Relaxed structures: amorphous SiO2/HfO2 with an oxide layer of 50% Li and 50% Te

Each slab has the added oxide between SiO2 below and HfO2 above. Learned potentials melted, quenched and relaxed it. DFT then relaxed only its middle, for up to 12 steps.

A slab (Hf24Li4O106Si24Te4), relaxed in r2SCAN:
162
Lattice="10.5 0 0 0 10.5 0 0 0 29" pbc="T T F"
O 4.016 4.548 5.459
O 9.2 5.596 5.531
O 5.059 8.904 5.54
O 1.372 5.433 5.578
O 3.246 7.139 5.638
O 6.581 5.103 5.665
O 7.426 7.683 5.704
O 5.934 2.507 5.823
O 7.062 10.428 5.777
O 8.515 2.015 5.926
O 2.529 9.743 5.917
Si 2.9 5.617 6.046
O 0.161 3.307 6.099
Si 5.436 4.038 6.13
Si 7.759 6.128 6.113
O 0.315 0.647 6.229
Si 3.629 8.592 6.21
Si 6.535 8.962 6.206
Si 0.003 4.905 6.252
Si 7.073 1.446 6.356
Si 9.963 1.967 6.628
Si 1.467 10.311 7.002
O 5.168 4.098 7.745
O 2.956 5.472 7.671
O 7.894 6.068 7.724
O 0.84 8.974 7.72
O 3.792 8.636 7.846
O 6.391 8.9 7.845
O 10.377 5.223 7.851
O 7.075 1.338 7.975
O 2.117 0.875 8.075
O 9.82 1.981 8.249
O 5.305 6.587 8.205
Si 4.356 5.309 8.47
O 4.625 1.343 8.554
Si 5.158 8.145 8.587
Si 9.157 5.873 8.704
Si 10.279 8.855 9.048
Si 6.089 1.564 9.236
O 9.002 9.87 9.19
Si 3.171 1.13 9.261
O 9.689 7.315 9.256
Si 9.586 2.918 9.614
O 8.884 4.453 9.585
O 4.271 4.865 9.98
O 2.864 2.496 10.083
O 6.146 2.965 10.058
O 6.648 0.375 10.202
O 5.376 8.066 10.201
O 3.147 10.311 10.222
O 0.667 9.322 10.306
Si 8.279 0.246 10.405
O 0.441 3.179 10.45
O 8.772 1.809 10.487
O 2.579 7.662 10.65
Si 5.434 4.155 10.909
Si 2.152 9.213 10.896
Si 1.91 3.426 11.032
O 6.411 5.509 11.046
O 2.12 5.04 11.144
Si 5.71 6.965 11.368
Si 2.723 6.435 11.728
O 8.503 10.012 11.829
O 4.326 6.537 12.118
O 4.785 3.634 12.258
O 6.734 7.684 12.402
O 2.037 9.585 12.455
O 2.048 2.84 12.56
O 1.944 6.791 13.082
Hf 7.716 9.085 13.385
Te 8.738 5.847 13.534
O 6.223 0.068 13.632
Te 3.433 3.013 13.861
Si 2.654 9.491 13.933
O 9.049 7.635 14.042
O 4.042 8.484 14.062
O 3.487 0.339 14.287
O 3.232 4.808 14.326
Li 5.792 6.847 14.321
O 7.207 5.526 14.464
O 9.964 4.943 14.737
Hf 2.83 6.723 14.874
O 6.514 8.457 15.022
O 1.718 8.784 15.021
Te 5.19 9.886 15.04
O 2.042 2.499 15.231
O 8.766 0.022 15.694
O 4.588 6.551 15.918
Li 0.058 9.451 15.868
Li 6.377 5.019 16.095
O 1.45 6.144 16.142
Si 0.134 5.218 16.186
Te 8.346 1.426 16.774
Hf 1.789 2.321 17.106
O 0.35 3.862 17.103
O 6.497 0.939 17.155
O 9.607 5.892 17.236
O 6.45 3.592 17.39
O 3.399 3.609 17.544
O 6.926 6.19 17.515
O 0.5 0.836 17.606
Hf 5.18 7.424 17.604
O 3.476 8.558 17.55
O 10.194 8.557 17.596
O 6.84 8.714 17.65
O 3.299 1.023 17.679
Li 1.565 7.667 17.897
Hf 4.999 2.305 17.996
Hf 8.493 7.462 18.01
O 8.566 0.698 18.555
O 4.762 5.998 18.918
Hf 10.331 9.992 18.936
Hf 6.887 4.769 19.002
O 1.492 6.022 18.952
Hf 3.474 9.931 18.974
Hf 10.273 4.807 19.058
Hf 3.089 4.876 19.109
Hf 6.779 10.111 19.057
O 5.162 0.79 19.344
O 8.572 3.596 19.418
O 1.48 3.468 19.514
O 8.613 6.151 19.486
O 5.127 8.757 19.521
O 1.623 9.178 19.482
O 5.118 3.524 19.582
O 8.548 8.893 19.569
O 3.322 4.727 21.167
O 6.824 4.728 21.166
O 10.322 4.727 21.165
O 3.321 9.979 21.178
O 6.824 9.978 21.176
O 10.32 9.979 21.181
O 3.322 2.198 21.366
O 6.82 2.199 21.367
O 10.321 2.2 21.367
O 3.322 7.453 21.371
O 6.821 7.452 21.37
O 10.322 7.452 21.371
Hf 1.572 3.313 21.648
Hf 5.071 3.312 21.65
Hf 8.57 3.314 21.648
Hf 1.572 8.567 21.663
Hf 5.072 8.565 21.661
Hf 8.572 8.566 21.662
Hf 3.321 0.73 22.761
Hf 6.821 0.728 22.76
Hf 10.32 0.732 22.762
Hf 3.321 5.975 22.753
Hf 6.821 5.975 22.753
Hf 10.321 5.974 22.753
O 1.571 4.679 23.123
O 5.073 4.679 23.123
O 8.574 4.68 23.123
O 1.573 9.933 23.138
O 5.076 9.931 23.135
O 8.569 9.933 23.137
O 1.572 1.875 23.177
O 5.07 1.873 23.181
O 8.569 1.875 23.179
O 1.572 7.119 23.182
O 5.07 7.119 23.183
O 8.569 7.12 23.181

A slab (Hf24Li4O106Si24Te4), relaxed in r2SCAN:
162
Lattice="10.5 0 0 0 10.5 0 0 0 29" pbc="T T F"
O 6.726 3.791 5.239
O 4.233 2.712 5.309
O 1.91 1.123 5.699
O 9.252 4.657 5.735
Si 5.255 3.833 5.924
O 4.84 5.424 5.903
O 0.233 6.815 6.052
O 0.331 9.541 6.074
Si 3.357 1.663 6.225
Si 7.985 3.82 6.267
O 4.16 0.255 6.453
O 8.543 8.26 6.528
O 8.288 2.269 6.586
Si 10.364 5.351 6.691
Si 10.164 8.204 6.687
Si 1.011 0.326 6.8
O 1.026 4.237 6.833
O 6.202 9.382 6.927
O 4.175 7.852 7.059
Si 4.406 6.244 7.269
Si 4.647 9.438 7.306
O 10.489 1.35 7.505
O 2.946 2.609 7.506
O 5.408 3.419 7.521
Si 7.622 9.087 7.581
O 7.623 4.59 7.657
O 3.037 5.492 7.659
Si 8.918 1.454 7.824
Si 2.288 4.052 7.835
O 8.337 10.475 7.917
O 1.908 10.267 8.024
O 9.9 5.67 8.223
O 10.433 8.205 8.301
Si 6.268 4.406 8.51
O 5.475 5.844 8.477
O 4.267 9.809 8.847
O 7.386 8.302 8.966
O 8.599 2.178 9.221
Si 10.288 6.881 9.229
O 2.018 3.863 9.426
Si 2.814 10.334 9.358
O 2.914 1.348 9.912
O 6.519 3.674 9.91
O 1.205 6.683 10.006
O 9.097 6.943 10.337
Si 7.728 7.821 10.441
Si 7.6 2.57 10.475
Si 2.499 2.763 10.499
O 2.149 9.507 10.564
O 6.891 1.158 10.865
O 3.727 6.41 11.013
O 6.441 7.002 10.992
O 8.084 9.155 11.238
O 3.798 3.325 11.335
Si 2.112 6.479 11.334
O 1.241 2.607 11.543
Si 5.003 7.204 11.736
Li 0.163 0.986 11.775
O 8.205 3.29 11.79
Si 7.694 0.108 11.864
O 4.681 8.75 11.999
O 1.491 5.168 12.085
Si 1.984 9.284 12.183
O 9.034 0.784 12.34
O 2.004 7.684 12.405
O 0.485 9.761 12.578
Si 1.079 3.758 12.743
O 6.688 10.206 13.043
O 2.87 10.286 13.063
Te 4.196 3.514 13.186
O 5.188 6.427 13.167
Si 8.504 3.398 13.424
O 10.193 3.479 13.459
Hf 4.807 10.128 13.52
O 4.678 1.797 13.575
O 2.364 3.388 13.725
O 7.864 4.645 14.134
Te 9.74 9.504 14.077
O 7.961 2.058 14.283
Si 5.095 6.868 14.718
O 0.14 7.969 14.709
O 4.825 8.524 14.787
O 10.486 0.183 15.345
O 5.997 0.294 15.431
O 3.977 5.992 15.413
O 6.531 6.932 15.505
Li 7.95 5.622 15.626
O 1.25 5.385 15.654
Te 6.787 2.021 15.844
Te 1.866 1.564 15.871
Hf 6.574 8.906 16.026
O 8.469 9.219 16.134
O 3.081 3.028 16.438
Hf 0.369 6.966 16.443
O 3.021 0.234 16.452
Hf 2.79 5.191 16.831
O 8.165 1.461 16.937
O 9.365 5.941 17.173
O 0.664 1.586 17.421
O 0.21 8.812 17.544
Hf 9.489 10.445 17.474
O 5.403 1.599 17.746
O 5.634 8.918 17.713
O 4.72 4.915 17.823
O 1.865 6.655 17.844
Hf 4.14 10.355 18.266
Hf 4.143 3.006 18.397
O 2.248 3.88 18.713
O 7.616 4.307 18.794
O 8.145 9.844 18.816
O 2.892 9.052 18.966
O 3.018 1.411 19.071
Hf 9.163 5.448 19.085
O 7.679 6.856 19.32
Hf 1.149 2.182 19.365
Hf 6.036 5.381 19.352
Hf 1.062 8.701 19.355
Hf 6.69 8.669 19.507
O 0.239 0.144 19.614
Li 6.584 1.512 19.579
Li 1.684 5.456 19.701
O 10.313 3.691 19.806
O 0.015 6.976 19.873
O 5.214 7.155 19.912
O 5.378 10.377 19.875
O 5.183 3.592 19.963
O 1.226 1.841 21.526
O 6.476 1.844 21.525
O 1.224 5.332 21.527
O 6.475 5.334 21.527
O 1.222 8.832 21.523
O 6.472 8.837 21.521
O 3.948 1.834 21.726
O 9.197 1.835 21.719
O 3.946 5.332 21.726
O 9.196 5.334 21.723
O 3.944 8.83 21.719
O 9.195 8.835 21.713
Hf 5.058 0.082 22.007
Hf 10.31 0.085 22.005
Hf 5.063 3.584 22.013
Hf 10.313 3.585 22.009
Hf 5.058 7.082 22.009
Hf 10.309 7.084 22.006
Hf 2.474 1.831 23.113
Hf 7.724 1.833 23.109
Hf 2.472 5.329 23.114
Hf 7.724 5.334 23.112
Hf 2.471 8.828 23.11
Hf 7.723 8.834 23.105
O 1.176 0.085 23.479
O 3.616 0.076 23.532
O 6.427 0.088 23.479
O 8.868 0.082 23.53
O 1.179 3.584 23.487
O 3.622 3.58 23.539
O 6.43 3.587 23.488
O 8.872 3.582 23.533
O 1.175 7.081 23.482
O 3.617 7.081 23.537
O 6.428 7.088 23.48
O 8.868 7.087 23.531

A slab (Hf24Li4O106Si24Te4), relaxed in r2SCAN:
162
Lattice="10.5 0 0 0 10.5 0 0 0 29" pbc="T T F"
O 2.177 1.953 5.107
O 4.917 3.121 5.369
O 10.025 1.533 5.525
O 7.594 2.522 5.621
O 1.139 9.95 5.627
O 7.888 10.375 5.754
Si 1.027 1.058 5.885
Si 3.613 2.255 5.88
O 4.228 0.771 6.053
Si 8.544 1.323 6.169
Si 6.32 3.353 6.206
O 6.665 4.953 6.213
O 7.317 7.693 6.151
O 0.892 7.412 6.365
O 9.104 5.886 6.486
O 3.289 8.769 6.505
O 0.946 4.78 6.707
Si 1.653 8.799 6.674
Si 7.544 6.204 6.793
Si 7.343 9.203 6.754
Si 0.102 6.146 7.015
Si 4.272 9.977 7.023
O 5.803 9.532 7.146
O 3.107 3.1 7.18
O 1.308 1.248 7.49
O 6.145 2.661 7.684
Si 2.081 4.221 7.715
O 8.712 1.345 7.814
O 8.376 9.32 8.034
O 3.034 5.487 8.07
O 1.35 9.315 8.215
O 3.615 0.023 8.408
O 7.179 6.339 8.372
Si 2.012 0.276 8.602
O 10.498 6.438 8.595
Si 8.544 0.18 8.938
O 1.415 3.61 9.134
Si 6.009 3.066 9.23
O 5.142 4.395 9.205
Si 4.014 5.494 9.398
O 4.909 6.827 9.578
O 7.207 0.387 9.793
O 7.515 3.353 9.759
Si 6.531 6.887 9.76
O 9.759 10.492 9.94
O 1.669 1.061 9.961
Si 0.184 6.894 10.106
O 5.217 2.088 10.244
O 6.651 8.437 10.168
Si 1.037 2.557 10.376
O 9.852 2.472 10.575
O 1.708 7.184 10.572
O 9.823 8.118 10.68
O 3.288 5.228 10.84
O 10.012 5.632 10.845
O 7.298 6.109 10.979
Si 6.864 9.793 10.963
Si 8.354 2.881 11.058
Si 9.723 9.611 11.302
Si 5.599 1.583 11.739
Si 8.675 5.664 11.736
Si 2.521 6.358 11.723
O 5.628 10.434 11.78
O 7.225 1.999 11.941
O 1.633 2.756 11.853
O 8.173 9.659 11.929
O 8.552 4.098 12.102
O 3.66 7.301 12.456
O 0.126 10.086 12.493
Li 1.242 1.039 12.831
O 4.526 2.095 12.819
O 1.513 5.826 12.865
O 8.936 6.44 13.128
Te 3.033 3.24 13.656
Te 0.17 7.075 13.85
Li 9.214 10.058 13.788
Te 7.079 3.749 14.201
Te 3.886 7.804 14.302
O 2.039 1.859 14.405
O 8.516 2.643 14.743
O 2.176 8.331 14.717
O 9.38 8.655 14.986
O 5.76 2.743 15.05
O 3.938 6.157 15.118
O 0.248 5.87 15.226
O 7.191 5.219 15.352
O 3.205 3.722 15.578
Li 1.598 8.364 16.516
Si 9.113 8.353 16.531
Li 6.131 8.28 16.614
O 0.349 0.971 16.691
Hf 9.041 2.128 16.682
Hf 1.932 2.393 16.745
O 0.055 3.495 16.655
O 7.234 0.891 16.764
O 3.831 1.319 16.922
O 7.797 7.502 16.927
Hf 5.699 2.28 16.996
Hf 3.741 5.384 17.162
O 10.349 7.555 17.215
O 7.595 3.363 17.316
Hf 0.459 5.411 17.293
Hf 7.118 5.339 17.391
O 5.387 6.75 17.405
O 2.218 6.777 17.39
O 5.287 4.165 17.61
O 9.048 9.627 17.591
O 2.165 4.193 17.768
O 9.067 5.486 17.976
O 2.064 9.502 18.012
O 5.521 9.472 18.006
Hf 3.784 0.044 18.599
Hf 0.328 0.052 18.59
Hf 7.301 10.475 18.631
O 9.085 1.419 18.738
O 1.956 1.529 18.714
O 5.625 1.407 18.884
Hf 9.08 7.306 19.13
Hf 2.015 7.639 19.252
Hf 5.502 7.602 19.256
O 0.483 6.044 19.381
O 3.812 6.005 19.355
O 7.127 6.025 19.404
O 7.426 8.588 19.481
O 3.778 8.641 19.638
O 0.17 8.665 19.559
O 0.287 3.338 20.3
O 3.816 3.299 20.344
O 7.316 3.314 20.334
O 0.315 0.785 20.54
O 3.734 0.763 20.512
O 7.372 0.752 20.548
Hf 9.06 2.328 20.739
Hf 2.042 2.36 20.725
Hf 5.565 2.368 20.78
O 2.042 6.769 21.144
O 5.543 6.769 21.138
O 9.056 6.765 21.142
Hf 0.313 5.232 21.342
Hf 3.813 5.235 21.341
Hf 7.318 5.233 21.34
O 2.062 4.246 21.839
O 5.563 4.249 21.837
O 9.062 4.242 21.848
O 2.046 9.34 21.82
O 5.552 9.341 21.808
O 9.046 9.336 21.823
Hf 0.292 10.438 22.368
Hf 3.794 10.441 22.357
Hf 7.295 10.44 22.369
O 2.052 1.276 22.523
O 5.551 1.276 22.525
O 9.053 1.272 22.541
Hf 2.049 7.672 22.949
Hf 5.55 7.677 22.944
Hf 9.053 7.668 22.951
O 0.303 6.417 23.087
O 3.803 6.421 23.081
O 7.303 6.423 23.078
O 0.298 8.858 23.669
O 3.805 8.863 23.66
O 7.292 8.861 23.669

A slab (Hf24Li4O106Si24Te4), relaxed in r2SCAN:
162
Lattice="10.5 0 0 0 10.5 0 0 0 28" pbc="T T F"
O 7.251 0.693 5.024
O 4.544 0.043 5.108
O 0.292 7.362 5.055
O 9.718 9.804 5.14
O 3.735 7.748 5.249
O 1.915 9.595 5.18
O 5.562 2.706 5.498
O 0.119 4.393 5.473
Si 0.486 8.895 5.625
Si 3.477 9.357 5.63
Si 5.759 1.071 5.661
Si 8.717 0.44 5.756
O 9.642 1.796 5.755
O 4.323 5.068 5.755
Si 0.344 5.976 5.952
Si 3.5 6.407 6.212
Si 5.507 4.121 6.37
O 1.92 6.02 6.429
Si 10.071 3.192 6.467
O 6.832 5.11 6.502
O 9.479 6.137 6.881
O 8.721 3.647 7.232
O 8.28 10.356 7.228
O 5.866 0.78 7.258
O 0.529 8.757 7.259
O 3.595 9.379 7.259
Si 8.234 5.179 7.369
O 4.152 6.838 7.638
O 6.113 8.684 7.644
O 0.654 3.058 7.683
O 5.189 3.599 7.878
Si 6.819 10.139 7.911
Si 4.563 8.34 8.063
O 0.574 0.648 8.255
Si 0.458 9.596 8.631
O 7.959 5.626 8.921
Si 0.709 2.103 8.955
Si 5.166 3.077 9.403
O 9.625 9.23 9.459
O 6.922 10.209 9.522
O 4.343 8.754 9.576
O 1.682 9.182 9.612
O 2.022 2.604 9.726
O 4.333 1.74 9.876
O 6.67 2.766 9.964
O 10.054 2.196 10.054
O 4.494 4.345 10.175
Si 8.369 5.715 10.498
Si 3.001 1.924 10.828
O 9.418 4.561 10.891
O 9.141 7.1 10.876
O 4.227 6.615 10.95
Si 9.482 8.673 10.967
Si 4.354 8.175 11.075
Si 6.799 9.889 11.101
Si 1.826 9.531 11.191
O 2.232 0.59 11.342
Si 9.744 3.054 11.397
O 7.043 5.572 11.428
Si 6.908 2.251 11.504
Te 3.435 4.944 11.63
O 5.763 8.76 11.634
O 8.254 9.443 11.674
O 6.344 0.769 11.796
O 0.362 9.05 11.802
O 8.444 2.273 11.932
O 3.044 8.729 11.874
O 3.301 2.92 12.065
O 6.163 3.268 12.476
O 0.308 3.09 12.587
Si 6.333 4.853 12.701
O 4.749 5.227 12.974
O 7.157 5.193 14.035
O 0.904 0.481 14.2
Hf 0.377 2.467 14.511
O 2.125 5.594 14.536
O 4.758 0.67 14.607
Li 4.043 2.441 14.554
Te 6.289 10.166 14.723
O 5.309 8.572 14.893
Te 0.1 9.496 14.923
Te 0.42 5.987 15.001
O 1.645 8.443 15.012
Li 3.531 9.653 15
O 9.091 2.069 15.215
O 2.169 2.715 15.283
O 5.546 3.509 15.374
Si 6.408 4.881 15.473
Li 3.706 5.593 15.621
O 10.402 4.288 15.662
O 5.522 6.117 15.935
O 6.704 9.894 16.569
O 7.484 4.545 16.662
O 0.487 6.718 16.814
O 0.332 9.704 16.786
O 3.629 9.419 16.947
Hf 5.452 8.028 17.019
Hf 8.892 2.889 17.082
O 3.725 4.205 17.125
O 3.517 6.933 17.084
O 3.833 1.639 17.172
O 7.158 1.889 17.205
O 0.288 1.97 17.151
Hf 2.178 2.85 17.311
O 7.33 7.347 17.285
Hf 5.405 2.949 17.413
Hf 2.012 8.288 17.366
Li 8.825 8.226 17.828
O 9.15 4.485 18.408
O 1.752 4.449 18.543
Hf 7.331 5.785 18.505
Hf 3.771 0.207 18.617
Hf 7.159 0.312 18.558
Hf 0.13 0.463 18.597
Hf 3.762 5.6 18.591
O 8.916 9.853 18.583
O 5.66 4.45 18.708
Hf 0.2 5.685 18.685
O 5.509 9.579 18.704
O 1.873 9.694 18.789
O 5.4 6.91 18.95
O 9.001 1.816 19
O 1.929 7.009 19.049
O 5.446 1.645 19.094
O 2.033 1.689 19.05
O 9.061 6.927 19.122
O 0.231 0.559 20.705
O 3.728 0.555 20.707
O 7.226 0.558 20.704
O 0.229 5.808 20.708
O 3.729 5.806 20.706
O 7.226 5.809 20.709
O 0.229 3.085 20.901
O 3.728 3.082 20.902
O 7.228 3.084 20.9
O 0.228 8.333 20.899
O 3.728 8.331 20.901
O 7.228 8.333 20.9
Hf 1.978 1.968 21.192
Hf 5.478 1.968 21.192
Hf 8.978 1.971 21.188
Hf 1.977 7.217 21.19
Hf 5.477 7.217 21.192
Hf 8.977 7.219 21.192
Hf 0.23 4.553 22.292
Hf 3.729 4.552 22.29
Hf 7.228 4.553 22.292
Hf 0.229 9.804 22.288
Hf 3.728 9.801 22.29
Hf 7.228 9.804 22.288
O 1.977 0.594 22.664
O 5.479 0.594 22.663
O 8.977 0.597 22.658
O 1.978 3.403 22.719
O 5.479 3.403 22.718
O 8.978 3.405 22.716
O 1.979 5.844 22.663
O 5.476 5.844 22.664
O 8.978 5.847 22.665
O 1.977 8.653 22.715
O 5.478 8.653 22.717
O 8.978 8.656 22.716

A slab (Hf24Li4O106Si24Te4), relaxed in r2SCAN:
162
Lattice="10.5 0 0 0 10.5 0 0 0 29" pbc="T T F"
O 6.674 5.241 5.343
O 9.338 4.465 5.483
O 5.724 2.921 5.587
O 8.583 6.984 5.572
O 5.652 0.36 5.716
O 3.814 4.537 5.798
O 0.122 8.522 5.814
O 7.84 9.416 5.811
O 0.932 2.723 5.859
Si 5.435 4.437 6.042
Si 8.158 5.497 5.972
O 5.369 8.294 5.963
O 1.144 0.239 6.057
O 3.397 1.702 6.15
O 3.029 6.829 6.179
Si 9.041 8.372 6.229
Si 5.002 1.686 6.333
Si 0.051 3.935 6.437
Si 6.322 9.556 6.377
Si 1.845 1.586 6.56
O 1.177 5.092 6.659
O 2.973 9.179 6.704
Si 1.333 9.261 6.661
Si 2.759 5.348 6.761
Si 4.019 7.942 6.795
O 5.596 4.886 7.604
O 8.157 5.403 7.6
O 9.838 3.473 7.832
O 5.412 1.902 7.878
O 8.956 8.503 7.851
O 6.14 9.698 7.995
O 1.737 1.59 8.18
O 4.577 7.365 8.231
O 0.969 8.95 8.218
O 3.217 5.222 8.343
Si 8.679 4.283 8.65
Si 4.744 5.787 8.657
O 9.903 0.354 8.912
Si 9.995 9.21 8.863
O 7.448 3.324 9.108
Si 6.234 2.292 9.204
Si 0.743 1.159 9.366
Si 6.067 9.983 9.57
O 6.822 0.904 9.833
O 9.204 4.97 10.034
O 5.062 2.917 10.109
O 5.303 5.697 10.135
O 0.442 2.493 10.206
O 1.081 6.175 10.171
O 9.705 8.614 10.311
O 4.599 10.184 10.298
O 1.485 0.137 10.406
O 6.76 8.745 10.36
Li 2.482 6.929 10.834
Si 10.433 5.533 10.994
O 2.776 3.162 11.431
Si 4.386 2.992 11.545
Si 1.169 2.916 11.586
Si 5.007 5.893 11.743
Si 9.723 8.306 11.879
Si 6.681 8.405 11.944
Si 4.453 10.44 11.916
Si 1.434 0.019 12.021
O 0.398 4.265 12.013
O 3.673 6.603 12.11
O 9.889 6.7 12.12
O 4.702 1.538 12.286
O 5.053 4.289 12.318
O 6.304 6.848 12.262
O 2.95 10.09 12.438
O 8.218 8.612 12.536
O 0.357 9.357 12.489
O 1.054 1.55 12.553
O 5.614 9.485 12.594
Li 8.223 7.546 14.336
Te 6.918 2.719 14.631
Te 3.252 2.8 14.732
Te 0.602 6.36 15.142
O 9.849 7.762 15.114
O 5.085 2.519 15.262
O 10.126 4.837 15.271
Te 5.27 6.631 15.494
O 2.552 1.344 15.61
O 7.662 1.335 15.602
O 7.347 4.25 15.567
O 2.845 4.35 15.721
O 6.813 7.723 15.663
O 3.904 7.752 15.997
Li 10.27 9.401 16.001
Li 10.239 3.2 16.121
O 0.954 6.544 17.037
O 5.794 5.802 17.147
O 1.171 9.742 17.297
O 1.109 2.758 17.428
O 9.005 9.767 17.404
O 8.966 2.845 17.515
O 6.475 9.877 17.497
O 6.446 2.724 17.599
O 8.611 6.295 17.598
Hf 7.655 8.183 17.633
O 3.669 9.848 17.608
O 3.661 2.713 17.665
Hf 7.568 4.454 17.748
Hf 2.408 1.004 17.764
Hf 7.613 1.053 17.794
Hf 2.449 4.359 17.821
Hf 2.526 8.111 17.751
O 3.307 6.198 17.882
Hf 10.288 2.788 19.03
Hf 10.158 6.323 18.977
O 6.163 7.865 18.953
Hf 5.082 9.79 19.03
Hf 10.34 9.759 18.998
Hf 5.08 2.726 19.096
O 0.874 4.662 19.079
Hf 4.929 6.197 19.072
O 0.947 7.972 19.15
O 0.952 0.993 19.213
O 6.206 4.583 19.276
O 6.221 0.997 19.356
O 8.936 1.014 19.428
O 8.899 8.104 19.431
O 3.682 1.001 19.502
O 3.668 4.41 19.528
O 8.896 4.51 19.466
O 3.689 8.085 19.48
O 4.818 6.263 21.146
O 4.824 2.76 21.151
O 10.075 2.768 21.155
O 10.069 6.277 21.152
O 4.825 9.758 21.154
O 10.077 9.783 21.163
O 2.294 2.767 21.348
O 2.288 6.266 21.339
O 7.541 6.273 21.346
O 7.544 2.767 21.351
O 2.295 9.769 21.351
O 7.547 9.771 21.358
Hf 3.41 1.017 21.634
Hf 8.663 1.022 21.646
Hf 3.405 4.517 21.628
Hf 8.654 4.522 21.632
Hf 3.408 8.016 21.629
Hf 8.659 8.021 21.642
Hf 0.821 2.77 22.74
Hf 6.07 2.765 22.739
Hf 0.821 6.27 22.735
Hf 6.066 6.266 22.734
Hf 0.826 9.771 22.746
Hf 6.072 9.764 22.742
O 4.775 1.013 23.112
O 10.026 1.029 23.127
O 4.769 4.516 23.105
O 10.02 4.529 23.106
O 4.773 8.009 23.108
O 10.028 8.025 23.116
O 1.97 1.022 23.163
O 7.216 1.018 23.169
O 1.964 4.521 23.158
O 7.211 4.518 23.157
O 1.97 8.016 23.157
O 7.216 8.014 23.167

A slab (Hf24Li4O106Si24Te4), relaxed in r2SCAN:
162
Lattice="10.5 0 0 0 10.5 0 0 0 29" pbc="T T F"
O 9.456 5.36 5.397
O 6.75 5.894 5.418
O 4.896 7.964 5.392
O 4.37 0.25 5.693
O 0.571 7.324 5.693
O 1.628 4.806 5.779
O 2.514 9.02 5.794
O 4.18 5.397 5.851
Si 5.356 6.507 6.011
O 3.513 2.834 6.138
Si 0.357 5.767 6.132
Si 4.083 9.208 6.117
O 0.042 10.028 6.147
O 6.089 2.103 6.159
Si 8.049 5.33 6.223
Si 1.043 8.726 6.353
Si 4.574 1.642 6.511
Si 3.06 4.377 6.451
O 7.927 3.803 6.732
O 8.487 1.21 6.928
Si 7.349 2.369 7.14
Si 9.803 0.37 7.351
O 8.207 6.273 7.544
O 5.62 6.753 7.594
O 4.476 9.098 7.698
O 0.142 5.611 7.753
O 1.114 8.47 7.946
O 4.504 1.344 8.116
O 0.369 1.413 8.055
O 2.906 4.525 8.075
Si 4.758 7.742 8.531
O 9.441 9.755 8.479
O 6.78 2.412 8.676
Si 9.351 6.058 8.658
O 3.315 7.041 8.698
Si 0.017 8.71 9.103
Si 2.971 5.582 9.317
Si 5.525 1.644 9.375
O 8.905 4.669 9.366
O 9.575 7.413 9.448
Si 0.211 1.902 9.614
O 9.155 2.159 9.999
O 5.422 8.005 9.974
O 1.004 3.158 10.33
O 4.253 5.229 10.258
O 1.653 5.707 10.261
O 1.035 8.677 10.33
Li 8.345 0.382 10.375
O 6.263 0.565 10.437
O 0.882 0.673 10.408
O 4.663 2.565 10.362
O 6.857 5.016 10.923
Te 8.554 4.04 11.074
Si 5.329 5.189 11.458
Si 4.916 8.067 11.522
O 9.712 5.527 11.587
O 3.339 8.355 11.588
Si 0.84 5.718 11.688
Si 1.733 8.496 11.744
O 9.361 10.107 11.663
Si 0.228 0.31 11.895
Si 1.322 2.939 11.946
Si 4.342 2.561 11.957
Si 6.126 0.276 12.128
O 2.792 2.432 12.235
O 5.219 6.623 12.257
O 5.739 9.21 12.274
O 1.181 7.115 12.408
O 4.941 3.984 12.473
O 4.879 1.198 12.59
O 0.305 1.845 12.588
O 1.271 4.431 12.587
O 1.402 9.849 12.57
O 7.321 0.69 13.071
Li 4.937 6.427 14.568
O 6.338 2.748 14.916
O 0.824 8.62 14.892
O 3.01 6.791 14.986
Hf 7.376 1.041 15.098
Te 2.647 9.035 15.091
O 9.394 1.442 15.228
O 8.616 6.817 15.389
O 2.25 0.395 15.492
O 4.469 4.669 15.637
O 5.559 0.116 15.71
Li 4.004 1.142 15.818
O 6.014 7.354 15.825
O 7.957 9.617 15.845
Hf 9.683 8.462 15.988
Te 0.517 1.469 16.178
Te 2.838 5.386 16.2
Si 7.363 6.618 16.369
Hf 5.831 3.397 16.677
O 3.3 8.796 16.86
Hf 6.193 9.196 16.884
O 7.115 5.131 17.02
O 0.061 10.264 17.022
O 7.295 1.941 17.106
O 0.187 7.43 17.244
O 4.174 2.304 17.288
O 3.625 6.145 17.727
O 7.694 7.6 17.666
O 0.388 1.962 18.091
O 0.375 5.1 18.43
O 7.3 10.101 18.467
Hf 3.425 7.94 18.728
O 5.278 8.656 18.71
O 6.045 3.512 18.852
Hf 7.426 1.644 19.05
Hf 0.306 7.056 19.124
O 1.637 8.808 19.059
Hf 0.362 10.396 19.15
Hf 3.763 2.05 19.222
Hf 7.379 4.979 19.207
O 8.731 3.432 19.361
Hf 0.364 3.537 19.434
O 9.511 8.781 19.432
O 2.455 3.504 19.456
Li 3.423 5.074 19.506
Hf 7.511 8.388 19.549
O 2.206 0.861 19.712
O 9.212 0.933 19.833
O 5.565 1.193 19.803
O 6.064 6.394 19.785
O 8.913 6.355 19.795
O 2.231 6.514 19.815
O 0.411 4.832 21.395
O 3.917 4.833 21.397
O 7.411 4.83 21.399
O 0.41 10.082 21.395
O 3.92 10.082 21.396
O 7.411 10.08 21.399
O 0.41 2.106 21.588
O 3.913 2.107 21.59
O 7.41 2.105 21.595
O 0.412 7.357 21.587
O 3.915 7.357 21.591
O 7.413 7.356 21.593
Hf 2.162 0.993 21.879
Hf 5.661 0.99 21.884
Hf 9.16 0.991 21.882
Hf 2.163 6.243 21.879
Hf 5.663 6.24 21.883
Hf 9.161 6.242 21.881
Hf 0.412 3.577 22.977
Hf 3.913 3.576 22.979
Hf 7.411 3.576 22.982
Hf 0.414 8.827 22.977
Hf 3.916 8.827 22.98
Hf 7.414 8.826 22.982
O 2.161 4.869 23.349
O 2.163 10.119 23.348
O 2.16 2.429 23.403
O 5.659 2.426 23.409
O 9.162 2.428 23.406
O 5.662 4.867 23.356
O 9.16 4.869 23.353
O 2.163 7.679 23.404
O 5.664 7.676 23.408
O 9.165 7.678 23.405
O 5.663 10.117 23.358
O 9.162 10.119 23.354
